Relaxed structures from a DFT study of Au on Rh's site at the 1/2⟨110⟩ 60° dislocation in Rh (Fm-3m)

They can include metastable forms and reference structures, such as a clean host or a free molecule. Learned potentials proposed many of the starting structures, and made any amorphous part.

The defect in the dipole's cell (AuRh629), relaxed in PBEsol with the first 429 atoms held:
630
Lattice="40.6923 0 -0.6684 1.2043 26.2167 0.6924 0 0 8.0214" pbc="T T T"
Rh 19.523 1.009 -0.283
Rh 21.156 3.115 -0.21
Rh 19.806 7.525 -0.113
Rh 23.121 18.385 0.141
Rh 27.5 18.365 0.097
Rh 2.021 7.829 0.24
Rh 25.531 20.588 0.215
Rh 30.449 20.615 0.274
Rh 27.092 22.721 0.34
Rh 22.22 22.829 0.285
Rh 23.88 24.935 0.37
Rh 31.973 22.773 0.484
Rh 35.343 20.712 0.672
Rh 36.815 22.917 0.705
Rh 2.701 1.299 0.774
Rh 40.088 20.876 0.786
Rh 41.566 23.092 0.764
Rh 7.524 1.367 0.937
Rh 4.237 3.482 0.891
Rh 40.325 14.306 0.942
Rh 38.699 18.637 0.91
Rh 17.13 1.117 1.041
Rh 12.33 1.321 1.006
Rh 9.119 3.534 1.036
Rh 37.264 16.377 1.008
Rh 21.91 0.917 1.071
Rh 18.78 3.206 1.115
Rh 13.991 3.427 1.091
Rh 5.761 5.64 1.101
Rh 34.191 18.426 1.138
Rh 20.435 5.313 1.179
Rh 15.682 5.508 1.171
Rh 10.679 5.668 1.161
Rh 17.535 7.624 1.223
Rh 13.092 7.872 1.235
Rh 8.712 7.89 1.279
Rh 19.139 9.757 1.275
Rh 14.644 9.988 1.295
Rh 10.167 10.113 1.344
Rh 20.701 11.896 1.32
Rh 16.198 12.118 1.341
Rh 4.257 7.856 1.431
Rh 5.706 10.07 1.444
Rh 7.198 12.293 1.428
Rh 11.697 12.292 1.371
Rh 22.263 14.033 1.359
Rh 17.765 14.255 1.383
Rh 13.247 14.443 1.402
Rh 8.709 14.504 1.432
Rh 23.808 16.174 1.398
Rh 19.325 16.389 1.43
Rh 14.805 16.59 1.442
Rh 29.72 18.397 1.384
Rh 2.382 25.305 1.436
Rh 2.685 12.212 1.54
Rh 4.172 14.444 1.496
Rh 1.112 16.556 1.548
Rh 5.676 16.668 1.478
Rh 10.244 16.691 1.451
Rh 25.307 18.332 1.461
Rh 20.916 18.511 1.486
Rh 16.405 18.732 1.489
Rh 2.59 18.792 1.498
Rh 7.199 18.879 1.478
Rh 11.812 18.861 1.483
Rh 22.987 20.644 1.546
Rh 18.137 20.854 1.539
Rh 4.077 21.012 1.474
Rh 13.427 21.012 1.526
Rh 8.749 21.069 1.501
Rh 5.6 23.218 1.488
Rh 7.151 25.407 1.544
Rh 1.209 9.975 1.613
Rh 28.017 20.592 1.568
Rh 24.642 22.739 1.644
Rh 19.818 22.943 1.608
Rh 15.054 23.141 1.586
Rh 10.326 23.24 1.551
Rh 11.919 25.398 1.622
Rh 32.883 20.661 1.745
Rh 29.538 22.744 1.726
Rh 26.279 24.889 1.735
Rh 21.478 25.03 1.687
Rh 16.687 25.248 1.658
Rh 34.413 22.821 1.972
Rh 0.304 1.219 2.051
Rh 1.797 3.434 2.077
Rh 37.731 20.793 2.1
Rh 39.194 23.009 2.075
Rh 40.692 25.222 2.07
Rh 5.11 1.342 2.204
Rh 40.986 18.722 2.196
Rh 9.931 1.367 2.315
Rh 6.673 3.512 2.323
Rh 3.327 5.594 2.303
Rh 41.111 12.137 2.288
Rh 39.531 16.474 2.272
Rh 36.434 18.532 2.334
Rh 19.523 1.009 2.391
Rh 14.732 1.227 2.363
Rh 16.392 3.313 2.441
Rh 11.568 3.517 2.406
Rh 21.156 3.115 2.464
Rh 18.073 5.403 2.511
Rh 13.223 5.612 2.504
Rh 8.193 5.663 2.482
Rh 19.806 7.525 2.561
Rh 15.296 7.746 2.563
Rh 10.905 7.923 2.589
Rh 16.886 9.868 2.619
Rh 31.955 18.4 2.62
Rh 6.492 7.859 2.666
Rh 7.936 10.096 2.723
Rh 12.404 10.082 2.652
Rh 18.446 12.002 2.666
Rh 13.949 12.223 2.691
Rh 9.446 12.31 2.731
Rh 20.013 14.139 2.709
Rh 15.511 14.36 2.73
Rh 4.946 12.263 2.812
Rh 6.442 14.485 2.795
Rh 10.978 14.492 2.751
Rh 21.568 16.268 2.755
Rh 17.072 16.499 2.775
Rh 3.393 16.621 2.843
Rh 7.96 16.694 2.798
Rh 12.528 16.655 2.783
Rh 23.121 18.385 2.815
Rh 27.5 18.365 2.771
Rh 18.676 18.633 2.826
Rh 4.893 18.845 2.82
Rh 14.114 18.809 2.823
Rh 9.506 18.885 2.816
Rh 1.739 20.95 2.801
Rh 6.413 21.054 2.822
Rh 3.238 23.165 2.794
Rh 4.764 25.371 2.82
Rh 2.021 7.829 2.913
Rh 3.464 10.04 2.855
Rh 1.901 14.385 2.884
Rh 25.531 20.588 2.889
Rh 30.449 20.615 2.948
Rh 20.527 20.749 2.879
Rh 15.775 20.943 2.871
Rh 11.086 21.055 2.852
Rh 17.43 23.051 2.935
Rh 7.963 23.243 2.859
Rh 12.687 23.206 2.908
Rh 9.538 25.418 2.928
Rh 27.092 22.721 3.014
Rh 22.22 22.829 2.959
Rh 23.88 24.935 3.044
Rh 19.08 25.14 3.009
Rh 14.3 25.339 2.979
Rh 31.973 22.773 3.157
Rh 35.343 20.712 3.346
Rh 2.701 1.299 3.447
Rh 36.815 22.917 3.379
Rh 41.566 23.092 3.438
Rh 40.088 20.876 3.459
Rh 7.524 1.367 3.611
Rh 4.237 3.482 3.565
Rh 40.325 14.306 3.616
Rh 38.699 18.637 3.584
Rh 21.91 0.917 3.744
Rh 17.13 1.117 3.714
Rh 12.33 1.321 3.679
Rh 9.119 3.534 3.71
Rh 37.264 16.377 3.682
Rh 18.78 3.206 3.788
Rh 13.991 3.427 3.765
Rh 15.682 5.508 3.845
Rh 5.761 5.64 3.775
Rh 10.679 5.668 3.835
Rh 34.191 18.426 3.811
Rh 20.435 5.313 3.852
Rh 17.535 7.624 3.897
Rh 13.092 7.872 3.909
Rh 19.139 9.757 3.949
Rh 8.712 7.89 3.953
Rh 14.644 9.988 3.969
Rh 10.167 10.113 4.018
Rh 20.7 11.896 3.994
Rh 16.198 12.118 4.015
Rh 11.697 12.292 4.044
Rh 22.263 14.033 4.033
Rh 4.257 7.856 4.105
Rh 5.706 10.07 4.117
Rh 7.198 12.293 4.102
Rh 17.765 14.255 4.057
Rh 13.247 14.443 4.076
Rh 8.709 14.504 4.106
Rh 23.808 16.174 4.072
Rh 19.325 16.389 4.104
Rh 14.805 16.59 4.116
Rh 10.244 16.691 4.125
Rh 25.307 18.332 4.135
Rh 29.72 18.397 4.058
Rh 4.077 21.012 4.148
Rh 2.382 25.305 4.11
Rh 2.685 12.212 4.213
Rh 4.172 14.444 4.17
Rh 1.112 16.556 4.222
Rh 5.676 16.668 4.152
Rh 20.916 18.511 4.16
Rh 16.405 18.732 4.162
Rh 2.59 18.792 4.172
Rh 7.199 18.879 4.152
Rh 11.812 18.861 4.156
Rh 22.987 20.644 4.22
Rh 28.017 20.592 4.242
Rh 18.137 20.854 4.213
Rh 13.427 21.012 4.2
Rh 8.749 21.069 4.175
Rh 5.6 23.218 4.161
Rh 10.326 23.24 4.225
Rh 7.151 25.407 4.217
Rh 1.209 9.975 4.286
Rh 24.642 22.739 4.318
Rh 19.818 22.943 4.282
Rh 15.054 23.141 4.26
Rh 16.687 25.248 4.332
Rh 11.919 25.398 4.295
Rh 32.883 20.661 4.419
Rh 29.538 22.744 4.4
Rh 26.279 24.889 4.408
Rh 21.478 25.03 4.36
Rh 34.413 22.821 4.646
Rh 0.304 1.219 4.725
Rh 39.194 23.009 4.749
Rh 40.692 25.222 4.744
Rh 1.797 3.434 4.751
Rh 37.731 20.793 4.774
Rh 5.11 1.342 4.877
Rh 39.531 16.474 4.946
Rh 40.986 18.722 4.87
Rh 14.732 1.227 5.036
Rh 9.931 1.367 4.989
Rh 6.672 3.512 4.996
Rh 3.327 5.594 4.977
Rh 41.111 12.137 4.962
Rh 36.434 18.532 5.008
Rh 19.523 1.009 5.065
Rh 21.156 3.115 5.138
Rh 16.392 3.313 5.115
Rh 11.568 3.517 5.079
Rh 18.073 5.403 5.184
Rh 13.223 5.612 5.177
Rh 8.193 5.663 5.156
Rh 19.806 7.525 5.234
Rh 15.296 7.746 5.237
Rh 6.492 7.859 5.34
Rh 10.905 7.923 5.263
Rh 16.886 9.868 5.293
Rh 12.404 10.082 5.325
Rh 18.446 12.002 5.34
Rh 31.955 18.4 5.294
Rh 7.936 10.096 5.397
Rh 13.949 12.223 5.365
Rh 9.446 12.31 5.404
Rh 20.013 14.139 5.382
Rh 15.511 14.36 5.403
Rh 10.978 14.492 5.425
Rh 21.568 16.268 5.429
Rh 17.072 16.499 5.448
Rh 27.5 18.365 5.445
Rh 3.464 10.04 5.529
Rh 4.946 12.263 5.486
Rh 6.442 14.485 5.469
Rh 3.393 16.621 5.517
Rh 7.96 16.694 5.472
Rh 12.528 16.655 5.456
Rh 23.121 18.385 5.488
Rh 18.676 18.633 5.5
Rh 4.893 18.845 5.494
Rh 14.114 18.809 5.497
Rh 9.506 18.885 5.49
Rh 1.739 20.95 5.475
Rh 15.775 20.943 5.544
Rh 6.413 21.054 5.496
Rh 11.086 21.055 5.526
Rh 3.238 23.165 5.468
Rh 7.963 23.243 5.533
Rh 4.764 25.371 5.494
Rh 2.021 7.829 5.587
Rh 1.901 14.385 5.557
Rh 25.531 20.588 5.563
Rh 30.449 20.615 5.622
Rh 20.527 20.749 5.552
Rh 22.22 22.829 5.633
Rh 17.43 23.051 5.608
Rh 12.687 23.206 5.582
Rh 9.538 25.418 5.602
Rh 27.091 22.721 5.688
Rh 23.88 24.935 5.718
Rh 19.08 25.14 5.682
Rh 14.3 25.339 5.653
Rh 31.973 22.773 5.831
Rh 35.343 20.712 6.02
Rh 2.701 1.299 6.121
Rh 40.088 20.876 6.133
Rh 36.815 22.917 6.052
Rh 41.566 23.092 6.112
Rh 4.237 3.482 6.239
Rh 7.524 1.367 6.284
Rh 40.325 14.306 6.29
Rh 38.699 18.637 6.258
Rh 21.91 0.917 6.418
Rh 17.13 1.117 6.388
Rh 12.33 1.321 6.353
Rh 13.991 3.427 6.438
Rh 9.119 3.534 6.383
Rh 5.761 5.64 6.449
Rh 37.264 16.377 6.356
Rh 18.78 3.206 6.462
Rh 20.435 5.313 6.526
Rh 15.682 5.508 6.518
Rh 10.679 5.668 6.509
Rh 34.191 18.426 6.485
Rh 17.535 7.624 6.571
Rh 8.712 7.89 6.627
Rh 13.092 7.872 6.583
Rh 19.139 9.757 6.622
Rh 14.644 9.988 6.643
Rh 10.167 10.113 6.691
Rh 20.701 11.896 6.667
Rh 16.198 12.118 6.689
Rh 11.697 12.292 6.718
Rh 22.263 14.033 6.706
Rh 17.765 14.255 6.731
Rh 23.808 16.174 6.746
Rh 29.72 18.397 6.731
Rh 4.257 7.856 6.778
Rh 5.706 10.071 6.791
Rh 7.198 12.293 6.775
Rh 4.172 14.444 6.843
Rh 13.247 14.443 6.75
Rh 8.709 14.504 6.78
Rh 19.325 16.389 6.778
Rh 14.805 16.59 6.79
Rh 5.676 16.668 6.826
Rh 10.244 16.691 6.799
Rh 25.307 18.332 6.808
Rh 20.916 18.511 6.834
Rh 16.405 18.732 6.836
Rh 2.59 18.792 6.846
Rh 7.199 18.879 6.826
Rh 11.812 18.861 6.83
Rh 4.077 21.012 6.821
Rh 8.749 21.069 6.848
Rh 5.6 23.218 6.835
Rh 2.382 25.305 6.784
Rh 2.685 12.212 6.887
Rh 1.112 16.556 6.895
Rh 22.987 20.644 6.893
Rh 28.017 20.592 6.915
Rh 18.137 20.854 6.886
Rh 13.427 21.012 6.874
Rh 15.054 23.141 6.934
Rh 10.326 23.24 6.898
Rh 7.151 25.407 6.891
Rh 1.209 9.975 6.96
Rh 24.642 22.739 6.991
Rh 19.818 22.943 6.956
Rh 21.478 25.03 7.035
Rh 16.687 25.248 7.006
Rh 11.919 25.398 6.969
Rh 32.883 20.661 7.092
Rh 29.538 22.743 7.074
Rh 26.279 24.889 7.082
Rh 34.413 22.821 7.319
Rh 0.304 1.219 7.398
Rh 1.797 3.434 7.424
Rh 37.731 20.793 7.447
Rh 39.194 23.009 7.422
Rh 40.692 25.222 7.417
Rh 40.986 18.722 7.544
Rh 5.11 1.342 7.551
Rh 41.111 12.137 7.635
Rh 39.531 16.474 7.62
Rh 14.732 1.227 7.71
Rh 9.931 1.367 7.662
Rh 6.672 3.512 7.67
Rh 3.327 5.594 7.651
Rh 36.434 18.532 7.681
Rh 16.392 3.313 7.788
Rh 11.568 3.517 7.753
Rh 8.193 5.663 7.829
Rh 18.073 5.403 7.858
Rh 13.223 5.612 7.851
Rh 15.296 7.746 7.911
Rh 10.905 7.924 7.936
Rh 6.492 7.859 8.014
Rh 16.886 9.868 7.967
Rh 12.404 10.082 7.999
Rh 18.446 12.002 8.014
Rh 13.949 12.223 8.038
Rh 31.955 18.4 7.967
Rh 7.936 10.096 8.07
Rh 9.446 12.31 8.078
Rh 20.013 14.139 8.057
Rh 15.511 14.36 8.078
Rh 6.442 14.485 8.143
Rh 10.978 14.492 8.1
Rh 21.568 16.268 8.102
Rh 17.072 16.499 8.123
Rh 7.96 16.694 8.146
Rh 12.528 16.655 8.131
Rh 1.739 20.95 8.149
Rh 3.238 23.165 8.142
Rh 3.464 10.04 8.202
Rh 4.946 12.263 8.16
Rh 1.901 14.385 8.232
Rh 3.393 16.621 8.191
Rh 18.676 18.633 8.174
Rh 4.893 18.845 8.168
Rh 14.114 18.809 8.171
Rh 9.506 18.885 8.164
Rh 20.527 20.749 8.227
Rh 15.775 20.943 8.219
Rh 6.413 21.054 8.171
Rh 11.086 21.055 8.2
Rh 7.963 23.243 8.207
Rh 4.764 25.371 8.168
Rh 17.43 23.051 8.283
Rh 12.687 23.206 8.256
Rh 14.3 25.339 8.327
Rh 9.538 25.418 8.276
Rh 19.08 25.14 8.357
Rh 39.642 9.878 -0.3
Rh 29.057 0.844 -0.17
Rh 24.29 0.857 -0.246
Rh 25.88 3.013 -0.177
Rh 22.781 5.244 -0.151
Rh 38.209 7.617 -0.203
Rh 35.106 9.703 -0.174
Rh 36.582 11.951 -0.235
Rh 33.527 14.047 -0.164
Rh 33.831 0.944 -0.061
Rh 30.609 3.028 -0.113
Rh 35.341 3.16 -0.056
Rh 27.452 5.182 -0.127
Rh 32.147 5.206 -0.115
Rh 36.82 5.377 -0.077
Rh 24.393 7.395 -0.107
Rh 28.974 7.375 -0.12
Rh 33.656 7.466 -0.141
Rh 25.964 9.566 -0.075
Rh 30.525 9.625 -0.118
Rh 21.405 9.667 -0.066
Rh 27.5 11.753 -0.055
Rh 32.04 11.822 -0.122
Rh 29.012 13.968 -0.051
Rh 38.602 1.123 0.007
Rh 40.09 3.337 0.003
Rh 22.963 11.813 -0.026
Rh 24.514 13.965 0.006
Rh 26.044 16.143 0.033
Rh 28.684 24.888 0.439
Rh 33.51 24.954 0.602
Rh 0.869 5.543 0.703
Rh 38.303 25.13 0.701
Rh 40.471 7.722 1.048
Rh 38.847 12.044 1.031
Rh 26.674 0.838 1.121
Rh 23.521 3.049 1.141
Rh 37.377 9.782 1.109
Rh 35.792 14.116 1.095
Rh 31.447 0.88 1.229
Rh 28.241 3.007 1.189
Rh 25.119 5.2 1.197
Rh 29.768 5.163 1.226
Rh 34.472 5.304 1.248
Rh 22.095 7.448 1.226
Rh 26.696 7.37 1.234
Au 31.315 7.406 1.231
Rh 35.926 7.534 1.186
Rh 32.839 9.672 1.205
Rh 34.313 11.875 1.166
Rh 31.265 13.998 1.238
Rh 32.747 16.217 1.196
Rh 36.213 1.031 1.311
Rh 32.975 3.081 1.256
Rh 37.712 3.245 1.306
Rh 39.175 5.462 1.282
Rh 23.682 9.601 1.267
Rh 28.252 9.56 1.252
Rh 25.232 11.765 1.299
Rh 29.767 11.78 1.255
Rh 26.764 13.946 1.32
Rh 28.274 16.161 1.327
Rh 31.1 24.911 1.845
Rh 35.907 25.034 1.999
Rh 24.29 0.857 2.427
Rh 39.642 9.878 2.374
Rh 36.582 11.951 2.44
Rh 38.059 14.212 2.351
Rh 35.003 16.28 2.437
Rh 29.057 0.844 2.506
Rh 25.88 3.013 2.499
Rh 22.781 5.244 2.524
Rh 27.452 5.182 2.55
Rh 38.21 7.618 2.472
Rh 35.106 9.702 2.503
Rh 33.527 14.046 2.511
Rh 33.831 0.944 2.614
Rh 30.609 3.029 2.563
Rh 35.341 3.16 2.617
Rh 32.148 5.207 2.596
Rh 36.82 5.377 2.596
Rh 24.393 7.396 2.568
Rh 28.973 7.375 2.592
Rh 33.657 7.465 2.569
Rh 25.963 9.566 2.598
Rh 30.523 9.624 2.59
Rh 21.405 9.667 2.607
Rh 22.963 11.813 2.648
Rh 27.5 11.753 2.618
Rh 32.039 11.821 2.556
Rh 29.012 13.967 2.623
Rh 30.505 16.187 2.607
Rh 38.601 1.123 2.68
Rh 40.09 3.337 2.677
Rh 24.514 13.965 2.68
Rh 26.044 16.143 2.706
Rh 28.684 24.887 3.112
Rh 33.51 24.954 3.276
Rh 0.869 5.543 3.376
Rh 38.303 25.13 3.375
Rh 40.473 7.722 3.721
Rh 38.847 12.044 3.705
Rh 26.671 0.836 3.795
Rh 23.521 3.049 3.815
Rh 37.378 9.783 3.783
Rh 34.312 11.873 3.84
Rh 35.794 14.119 3.769
Rh 31.446 0.88 3.903
Rh 28.245 3.01 3.864
Rh 32.976 3.084 3.929
Rh 25.119 5.199 3.871
Rh 29.797 5.2 3.898
Rh 34.479 5.3 3.925
Rh 22.094 7.448 3.9
Rh 26.697 7.371 3.908
Rh 31.316 7.409 3.938
Rh 35.925 7.533 3.859
Rh 23.681 9.601 3.941
Rh 28.245 9.565 3.929
Rh 32.818 9.634 3.877
Rh 29.767 11.778 3.93
Rh 31.266 13.997 3.912
Rh 32.747 16.216 3.869
Rh 36.213 1.03 3.985
Rh 37.711 3.245 3.98
Rh 39.176 5.462 3.955
Rh 25.232 11.765 3.972
Rh 26.764 13.948 3.994
Rh 28.274 16.162 4.002
Rh 31.1 24.912 4.519
Rh 35.908 25.033 4.673
Rh 39.642 9.877 5.048
Rh 38.059 14.212 5.025
Rh 24.29 0.858 5.101
Rh 38.203 7.618 5.146
Rh 36.58 11.95 5.114
Rh 35.003 16.28 5.112
Rh 29.058 0.847 5.179
Rh 25.883 3.015 5.172
Rh 30.609 3.033 5.235
Rh 22.781 5.245 5.197
Rh 27.458 5.184 5.222
Rh 24.4 7.395 5.241
Rh 29.004 7.378 5.246
Rh 33.628 7.462 5.225
Rh 30.531 9.593 5.246
Rh 35.101 9.702 5.175
Rh 32.04 11.815 5.227
Rh 33.527 14.044 5.184
Rh 33.827 0.951 5.287
Rh 35.343 3.158 5.291
Rh 32.138 5.237 5.251
Rh 36.823 5.376 5.27
Rh 25.961 9.568 5.273
Rh 21.405 9.667 5.281
Rh 22.963 11.813 5.321
Rh 27.498 11.755 5.292
Rh 29.014 13.96 5.296
Rh 30.505 16.186 5.281
Rh 38.601 1.123 5.354
Rh 40.09 3.337 5.351
Rh 24.514 13.965 5.353
Rh 26.044 16.142 5.38
Rh 28.685 24.888 5.786
Rh 33.511 24.954 5.95
Rh 0.868 5.543 6.05
Rh 38.302 25.13 6.049
Rh 40.473 7.722 6.395
Rh 38.846 12.043 6.378
Rh 35.794 14.119 6.442
Rh 26.671 0.836 6.468
Rh 23.521 3.049 6.489
Rh 28.245 3.01 6.537
Rh 25.119 5.199 6.545
Rh 31.318 7.41 6.543
Rh 35.924 7.533 6.533
Rh 37.377 9.783 6.456
Rh 34.312 11.873 6.513
Rh 32.747 16.216 6.543
Rh 31.446 0.879 6.576
Rh 32.975 3.083 6.603
Rh 29.798 5.2 6.577
Rh 34.478 5.3 6.594
Rh 39.176 5.461 6.629
Rh 22.094 7.448 6.574
Rh 26.697 7.371 6.582
Rh 23.681 9.601 6.615
Rh 28.245 9.565 6.597
Rh 32.819 9.635 6.556
Rh 25.232 11.764 6.647
Rh 29.767 11.778 6.602
Rh 31.266 13.998 6.585
Rh 36.213 1.03 6.659
Rh 37.711 3.245 6.654
Rh 26.764 13.948 6.667
Rh 28.275 16.162 6.675
Rh 31.099 24.911 7.193
Rh 35.908 25.033 7.347
Rh 38.059 14.212 7.699
Rh 35.003 16.28 7.786
Rh 30.506 16.187 7.954

The defect in the perfect supercell (AuRh242), relaxed in PBEsol with the first 39 atoms held:
243
Lattice="20.8401 0 1.3369 11.5778 19.6482 1.3369 0 0 8.0214" pbc="T T T"
Rh 6.947 6.549 1.337
Rh 8.49 8.733 1.337
Rh 7.719 4.366 2.674
Rh 9.262 6.549 2.674
Rh 6.175 8.733 2.674
Rh 10.806 8.733 2.674
Rh 16.981 10.916 2.674
Rh 21.612 10.916 2.674
Rh 18.525 13.099 2.674
Rh 20.068 15.282 2.674
Rh 6.947 6.549 4.011
Rh 8.49 8.733 4.011
Rh 19.296 10.916 4.011
Rh 23.928 10.916 4.011
Rh 20.84 13.099 4.011
Rh 7.719 4.366 5.348
Rh 9.262 6.549 5.348
Rh 6.175 8.733 5.348
Rh 10.806 8.733 5.348
Rh 16.981 10.916 5.348
Rh 21.612 10.916 5.348
Rh 18.525 13.099 5.348
Rh 20.068 15.282 5.348
Rh 6.947 6.549 6.685
Rh 8.49 8.733 6.685
Rh 19.296 10.916 6.685
Rh 23.928 10.916 6.685
Rh 20.84 13.099 6.685
Rh 7.719 4.366 8.021
Rh 9.262 6.549 8.021
Rh 6.175 8.733 8.021
Rh 10.806 8.733 8.021
Rh 16.981 10.916 8.021
Rh 21.612 10.916 8.021
Rh 18.525 13.099 8.021
Rh 20.068 15.282 8.021
Rh 19.296 10.916 9.358
Rh 23.928 10.916 9.358
Rh 20.84 13.099 9.358
Rh 0.039 0.001 0.018
Rh 2.323 0 1.337
Rh 6.948 0 1.337
Rh 11.573 0 1.338
Rh 3.864 2.186 1.337
Rh 8.49 2.183 1.337
Rh 13.119 2.185 1.337
Rh 5.404 4.367 1.337
Rh 10.034 4.367 1.337
Rh 14.663 4.369 1.337
Rh 11.577 6.55 1.337
Rh 16.207 6.554 1.337
Rh 13.121 8.732 1.337
Rh 10.035 10.914 1.337
Rh 14.666 10.916 1.337
Rh 11.58 13.094 1.337
Rh 13.124 15.279 1.336
Rh 16.171 0 1.355
Rh 17.74 2.22 1.355
Rh 0.007 -0.002 2.674
Rh 4.628 0 2.674
Rh 9.26 0 2.674
Rh 13.887 0 2.674
Rh 18.524 0 2.708
Rh 1.546 2.186 2.674
Rh 6.177 2.182 2.674
Rh 10.804 2.183 2.674
Rh 15.431 2.188 2.677
Rh 20.069 2.183 2.671
Rh 3.089 4.367 2.674
Rh 12.348 4.367 2.674
Rh 16.979 4.373 2.674
Rh 21.614 4.369 2.675
Rh 4.632 6.55 2.674
Rh 13.892 6.552 2.674
Rh 18.525 6.554 2.674
Rh 23.157 6.551 2.675
Rh 15.436 8.735 2.674
Rh 20.068 8.734 2.674
Rh 24.7 8.733 2.674
Rh 7.719 10.915 2.674
Rh 12.351 10.914 2.674
Rh 26.243 10.915 2.674
Rh 9.262 13.095 2.674
Rh 13.895 13.097 2.674
Rh 23.155 13.098 2.674
Rh 27.786 13.095 2.675
Rh 10.808 15.275 2.673
Rh 15.439 15.281 2.673
Rh 24.696 15.28 2.674
Rh 29.329 15.273 2.675
Rh 30.887 17.429 2.692
Rh 12.357 17.461 2.676
Rh 16.983 17.465 2.674
Rh 21.611 17.465 2.674
Rh 26.235 17.461 2.675
Rh 2.322 0 4.01
Rh 6.949 0 4.011
Rh 11.581 0 4.011
Rh 16.202 0.002 4.011
Rh 3.864 2.185 4.01
Rh 8.491 2.183 4.011
Rh 13.116 2.186 4.011
Rh 17.749 2.19 4.011
Rh 5.404 4.367 4.011
Rh 10.034 4.367 4.011
Rh 14.661 4.371 4.011
Rh 19.298 4.37 4.011
Rh 16.209 6.548 4.011
Rh 11.577 6.551 4.011
Rh 20.841 6.551 4.011
Rh 13.122 8.733 4.011
Rh 17.751 8.734 4.011
Rh 22.384 8.734 4.011
Rh 10.036 10.915 4.011
Rh 14.665 10.916 4.011
Rh 11.578 13.101 4.011
Rh 16.21 13.098 4.011
Rh 25.47 13.098 4.011
Rh 13.126 15.278 4.011
Rh 17.753 15.281 4.011
Rh 22.383 15.282 4.011
Rh 27.013 15.28 4.011
Rh 14.671 17.462 4.011
Rh 19.296 17.465 4.011
Rh 23.923 17.463 4.011
Rh 28.559 17.465 4.008
Rh 0.039 0 5.329
Rh 4.636 0 5.347
Rh 9.261 0 5.348
Rh 13.887 0 5.348
Rh 18.525 0 5.313
Rh 1.552 2.187 5.346
Rh 6.176 2.183 5.347
Rh 10.804 2.184 5.348
Rh 15.43 2.188 5.345
Rh 3.091 4.369 5.347
Rh 12.348 4.367 5.348
Rh 16.979 4.373 5.348
Rh 21.614 4.369 5.347
Rh 4.632 6.551 5.348
Rh 13.893 6.552 5.347
Rh 18.525 6.554 5.347
Rh 23.157 6.551 5.347
Rh 15.436 8.735 5.348
Rh 20.068 8.734 5.348
Rh 24.7 8.733 5.348
Rh 7.719 10.915 5.348
Rh 12.351 10.914 5.348
Rh 26.243 10.915 5.348
Rh 9.262 13.094 5.348
Rh 13.895 13.097 5.347
Rh 23.155 13.098 5.348
Rh 27.787 13.098 5.348
Rh 10.808 15.275 5.348
Rh 15.439 15.281 5.348
Rh 24.699 15.281 5.347
Rh 29.329 15.279 5.348
Rh 12.356 17.46 5.345
Rh 16.983 17.465 5.348
Rh 21.61 17.466 5.348
Rh 26.241 17.463 5.347
Rh 30.878 17.459 5.347
Rh 20.069 2.184 5.351
Rh 2.325 0.001 6.685
Rh 6.947 0 6.685
Rh 11.572 0 6.684
Rh 16.171 0 6.667
Rh 3.864 2.185 6.685
Rh 8.49 2.183 6.685
Rh 13.118 2.185 6.685
Rh 17.74 2.22 6.667
Rh 5.405 4.367 6.685
Rh 10.034 4.367 6.685
Rh 14.663 4.369 6.685
Rh 19.298 4.375 6.683
Rh 11.577 6.55 6.685
Rh 16.207 6.555 6.684
Rh 20.841 6.554 6.684
Rh 13.122 8.732 6.685
Rh 17.752 8.734 6.684
Rh 22.385 8.734 6.685
Rh 10.035 10.914 6.685
Rh 14.665 10.916 6.685
Rh 11.58 13.094 6.684
Rh 16.21 13.099 6.684
Rh 25.47 13.098 6.684
Rh 13.124 15.279 6.685
Rh 17.753 15.282 6.684
Rh 22.383 15.281 6.684
Rh 27.013 15.28 6.684
Rh 14.668 17.463 6.685
Rh 19.297 17.465 6.685
Rh 23.923 17.463 6.684
Rh 28.558 17.465 6.687
Rh 4.637 0 8.022
Rh 9.262 0 8.021
Rh 13.884 -0.001 8.021
Au 18.525 0 8.021
Rh 1.552 2.188 8.023
Rh 6.177 2.184 8.022
Rh 10.805 2.184 8.022
Rh 15.437 2.183 8.021
Rh 20.094 2.22 8.021
Rh 3.091 4.369 8.022
Rh 12.348 4.368 8.022
Rh 16.979 4.375 8.022
Rh 21.616 4.372 8.022
Rh 23.155 6.548 8.021
Rh 4.632 6.551 8.021
Rh 13.892 6.551 8.021
Rh 18.525 6.554 8.021
Rh 15.437 8.734 8.021
Rh 20.068 8.734 8.021
Rh 24.701 8.734 8.022
Rh 7.719 10.915 8.022
Rh 12.35 10.914 8.022
Rh 26.243 10.916 8.022
Rh 9.262 13.095 8.022
Rh 13.895 13.097 8.021
Rh 23.155 13.098 8.022
Rh 27.786 13.095 8.021
Rh 10.808 15.273 8.021
Rh 15.439 15.28 8.021
Rh 24.696 15.28 8.021
Rh 29.329 15.273 8.02
Rh 30.887 17.429 8.003
Rh 12.35 17.465 8.021
Rh 16.982 17.464 8.021
Rh 21.61 17.465 8.021
Rh 26.236 17.461 8.02
Rh 19.298 4.375 9.36
Rh 20.842 6.554 9.359
Rh 17.752 8.735 9.358
Rh 22.384 8.733 9.358
Rh 16.21 13.099 9.358
Rh 25.472 13.101 9.358
Rh 17.754 15.282 9.358
Rh 22.382 15.281 9.358
Rh 27.012 15.277 9.358
Rh 28.533 17.429 9.358
Rh 14.669 17.463 9.358
Rh 19.297 17.465 9.358
Rh 23.923 17.464 9.358
